Relaxed surfaces of MnCo5Ga4 (R-3m)

Miller indices refer to the conventional cell with roughly a = 4.0 Å, c = 24.7 Å. A slab's termination, or an adsorbate's site, needn't be the most stable one. Unless it was free, the lattice is the bulk crystal's, which may come from another functional.

A (0001) slab (20 Co, 16 Ga and 4 Mn atoms), relaxed in r2SCAN:
40
Lattice="4.041 0 0 0 6.9992 0 0 0 30.7912" pbc="T T F"
Co 0 2.43 7.562
Ga 2.021 0.955 7.772
Ga 0 4.889 7.821
Co 2.021 3.368 8.627
Co 0 0.108 8.745
Ga 2.021 5.84 9.619
Ga 0 2.332 9.887
Co 2.021 1.142 10.413
Co 0 4.703 10.352
Mn 2.021 3.515 11.232
Mn 0 6.994 11.262
Co 2.021 5.836 12.125
Co 0 2.337 12.22
Ga 2.021 1.158 12.849
Ga 0 4.678 12.829
Co 0 0 13.772
Co 2.021 3.5 13.772
Ga 0 2.337 14.598
Ga 2.021 5.829 14.56
Co 2.021 1.167 15.396
Co 0 4.666 15.395
Ga 2.021 3.503 16.232
Ga 0 6.996 16.194
Co 0 2.333 17.019
Co 2.021 5.832 17.019
Ga 2.021 1.175 17.943
Ga 0 4.654 17.963
Co 0 6.995 18.571
Co 2.021 3.496 18.666
Mn 0 2.338 19.53
Mn 2.021 5.818 19.559
Co 2.021 1.191 20.379
Co 0 4.629 20.44
Ga 0 0.001 20.904
Ga 2.021 3.493 21.173
Co 0 2.225 22.046
Co 2.021 5.965 22.164
Ga 2.021 1.379 23.02
Ga 0 4.444 22.971
Co 0 6.903 23.229

A (0001) slab (10 Co, 8 Ga and 2 Mn atoms, net moment 2.2 μB), relaxed in r2SCAN with the first 8 atoms held:
20
Lattice="4.041 0 0 -2.0205 3.4996 0 0 0 29.9567" pbc="T T F"
Co 0 2.333 12.136
Ga 2.021 1.167 12.842
Co 0 0 13.786
Ga 0 2.333 14.561
Co 2.021 1.167 15.396
Ga 0 0 16.23
Co 0 2.333 17.006
Ga 2.021 1.167 17.949
Co 0 2.333 7.384
Ga 2.021 1.167 7.778
Co 0 0 8.595
Ga 0 2.333 9.768
Co 2.021 1.167 10.366
Mn 0 0 11.229
Co 0 0 18.635
Mn 0 2.333 19.529
Co 2.021 1.167 20.379
Ga 0 0 21.082
Co 0 2.333 22.001
Ga 2.021 1.167 22.866

A (10-11) slab (30 Co, 24 Ga and 6 Mn atoms, net moment 4.6 μB), relaxed in r2SCAN:
60
Lattice="4.041 0 0 0 16.6752 0 0 0 24.6756" pbc="T T F"
Co 2.021 12.511 7.353
Ga 2.021 10.083 7.51
Ga 0 1.942 7.605
Co 0 16.153 7.833
Ga 2.021 5.225 8.043
Co 2.021 7.633 7.96
Ga 0 13.761 8.032
Co 0 11.367 8.48
Co 2.021 2.919 8.61
Mn 0 8.871 8.805
Mn 2.021 0.47 8.862
Co 0 6.441 9.112
Co 2.021 14.663 9.096
Ga 0 3.978 9.474
Ga 2.021 12.247 9.698
Co 2.021 9.84 9.924
Co 0 1.505 9.954
Ga 0 15.737 10.231
Ga 2.021 7.412 10.29
Co 2.021 4.885 10.592
Co 0 13.268 10.637
Ga 2.021 2.378 10.993
Ga 0 10.731 10.965
Co 0 8.318 11.286
Co 2.021 16.626 11.28
Ga 0 5.889 11.591
Ga 2.021 14.239 11.634
Co 0 3.471 11.966
Co 2.021 11.819 12.041
Mn 0 0.979 12.338
Mn 2.021 9.317 12.338
Co 2.021 6.815 12.635
Co 0 15.163 12.709
Ga 2.021 4.394 13.042
Ga 0 12.744 13.084
Co 2.021 2.008 13.396
Co 0 10.315 13.39
Ga 0 7.903 13.711
Ga 2.021 16.256 13.683
Co 0 5.365 14.038
Co 2.021 13.749 14.084
Ga 0 2.896 14.444
Ga 2.021 11.221 14.386
Co 0 0.454 14.722
Co 2.021 8.794 14.751
Ga 2.021 6.387 14.977
Ga 0 14.656 15.201
Co 2.021 3.97 15.579
Co 0 12.193 15.563
Mn 2.021 1.489 15.814
Mn 0 9.763 15.87
Co 2.021 15.715 16.066
Co 0 7.266 16.196
Ga 0 4.873 16.644
Ga 2.021 13.408 16.633
Co 2.021 11 16.716
Co 0 2.481 16.842
Ga 0 0.016 17.07
Ga 2.021 8.551 17.165
Co 2.021 6.123 17.323

A (10-14) slab (40 Co, 32 Ga and 8 Mn atoms), relaxed in r2SCAN:
80
Lattice="4.041 0 0 0 18.9661 0 0 0 26.9999" pbc="T T F"
Ga 0 6.012 7.277
Ga 0 15.495 7.277
Co 2.021 7.375 7.745
Co 2.021 16.858 7.745
Ga 0 8.68 8.193
Ga 0 18.163 8.193
Co 0 3.829 8.429
Co 0 13.312 8.429
Co 2.021 0.365 8.937
Mn 2.021 5.212 8.912
Co 2.021 9.848 8.937
Mn 2.021 14.695 8.912
Ga 0 1.678 9.485
Ga 0 11.161 9.485
Co 0 6.5 9.598
Co 0 15.983 9.598
Co 2.021 3.006 10.029
Co 2.021 12.489 10.029
Ga 2.021 7.699 10.201
Ga 2.021 17.182 10.201
Ga 0 4.355 10.767
Co 0 9.06 10.789
Ga 0 13.838 10.767
Co 0 18.543 10.789
Ga 2.021 0.88 11.34
Ga 2.021 10.363 11.34
Co 2.021 5.559 11.38
Co 2.021 15.042 11.38
Co 0 2.153 11.981
Mn 0 6.879 12.009
Co 0 11.636 11.981
Mn 0 16.362 12.009
Ga 2.021 3.444 12.54
Ga 2.021 12.927 12.54
Co 2.021 8.233 12.563
Co 2.021 17.716 12.563
Co 0 4.682 13.247
Ga 0 9.417 13.245
Co 0 14.165 13.247
Ga 0 18.9 13.245
Co 2.021 1.333 13.753
Ga 2.021 6.081 13.755
Co 2.021 10.816 13.753
Ga 2.021 15.564 13.755
Co 0 7.264 14.437
Co 0 16.748 14.437
Ga 0 2.571 14.46
Ga 0 12.054 14.46
Co 2.021 3.862 15.019
Mn 2.021 8.619 14.991
Co 2.021 13.345 15.019
Mn 2.021 18.102 14.991
Co 0 0.456 15.62
Co 0 9.939 15.62
Ga 0 5.135 15.66
Ga 0 14.618 15.66
Ga 2.021 1.66 16.232
Co 2.021 6.438 16.211
Ga 2.021 11.143 16.232
Co 2.021 15.921 16.211
Ga 0 7.799 16.799
Ga 0 17.282 16.799
Co 0 3.009 16.971
Co 0 12.492 16.971
Co 2.021 8.998 17.402
Co 2.021 18.481 17.402
Ga 2.021 4.337 17.515
Ga 2.021 13.82 17.515
Mn 0 0.803 18.088
Co 0 5.65 18.063
Mn 0 10.286 18.088
Co 0 15.133 18.063
Co 2.021 2.185 18.571
Co 2.021 11.668 18.571
Ga 2.021 6.818 18.807
Ga 2.021 16.301 18.807
Co 0 8.123 19.255
Co 0 17.606 19.255
Ga 2.021 0.003 19.723
Ga 2.021 9.486 19.723

A (01-12) slab (40 Co, 32 Ga and 8 Mn atoms), relaxed in r2SCAN:
80
Lattice="4.041 0 0 0 17.1579 0 0 0 28.4195" pbc="T T F"
Ga 2.021 5.541 7.299
Ga 2.021 14.12 7.299
Co 2.021 7.962 7.806
Co 2.021 16.541 7.806
Co 0 6.291 8.397
Co 0 14.87 8.397
Ga 2.021 1.838 8.488
Ga 2.021 10.417 8.488
Mn 0 0.054 9.133
Mn 0 8.633 9.133
Co 2.021 4.165 9.218
Co 2.021 12.744 9.218
Co 0 2.476 9.848
Co 0 11.055 9.848
Ga 2.021 6.715 9.882
Ga 2.021 15.294 9.882
Ga 0 4.808 10.403
Ga 0 13.387 10.403
Co 2.021 0.507 10.516
Co 2.021 9.086 10.516
Co 0 7.129 11.149
Co 0 15.708 11.149
Ga 2.021 2.829 11.232
Ga 2.021 11.408 11.232
Ga 0 0.885 11.839
Co 2.021 5.191 11.848
Ga 0 9.464 11.839
Co 2.021 13.77 11.848
Co 0 3.348 12.525
Mn 2.021 7.621 12.53
Co 0 11.927 12.525
Mn 2.021 16.2 12.53
Co 2.021 1.451 13.228
Ga 0 5.803 13.194
Co 2.021 10.03 13.228
Ga 0 14.382 13.194
Ga 2.021 3.814 13.88
Co 0 8.151 13.891
Ga 2.021 12.392 13.88
Co 0 16.73 13.891
Ga 0 1.91 14.54
Co 2.021 6.152 14.529
Ga 0 10.489 14.54
Co 2.021 14.731 14.529
Co 0 4.273 15.191
Ga 2.021 8.499 15.225
Co 0 12.852 15.191
Ga 2.021 17.078 15.225
Co 2.021 2.375 15.895
Mn 0 6.682 15.89
Co 2.021 10.954 15.895
Mn 0 15.261 15.89
Co 0 0.532 16.571
Ga 2.021 4.839 16.581
Co 0 9.111 16.571
Ga 2.021 13.418 16.581
Ga 0 2.894 17.188
Ga 0 11.473 17.188
Co 2.021 7.174 17.27
Co 2.021 15.753 17.27
Co 0 5.217 17.904
Co 0 13.796 17.904
Ga 2.021 0.916 18.016
Ga 2.021 9.495 18.016
Ga 0 7.588 18.538
Ga 0 16.167 18.538
Co 2.021 3.248 18.572
Co 2.021 11.827 18.572
Co 0 1.559 19.201
Co 0 10.138 19.201
Mn 2.021 5.669 19.286
Mn 2.021 14.248 19.286
Ga 0 3.886 19.931
Ga 0 12.465 19.931
Co 2.021 8.012 20.023
Co 2.021 16.591 20.023
Co 0 6.341 20.613
Co 0 14.92 20.613
Ga 0 0.183 21.12
Ga 0 8.762 21.12
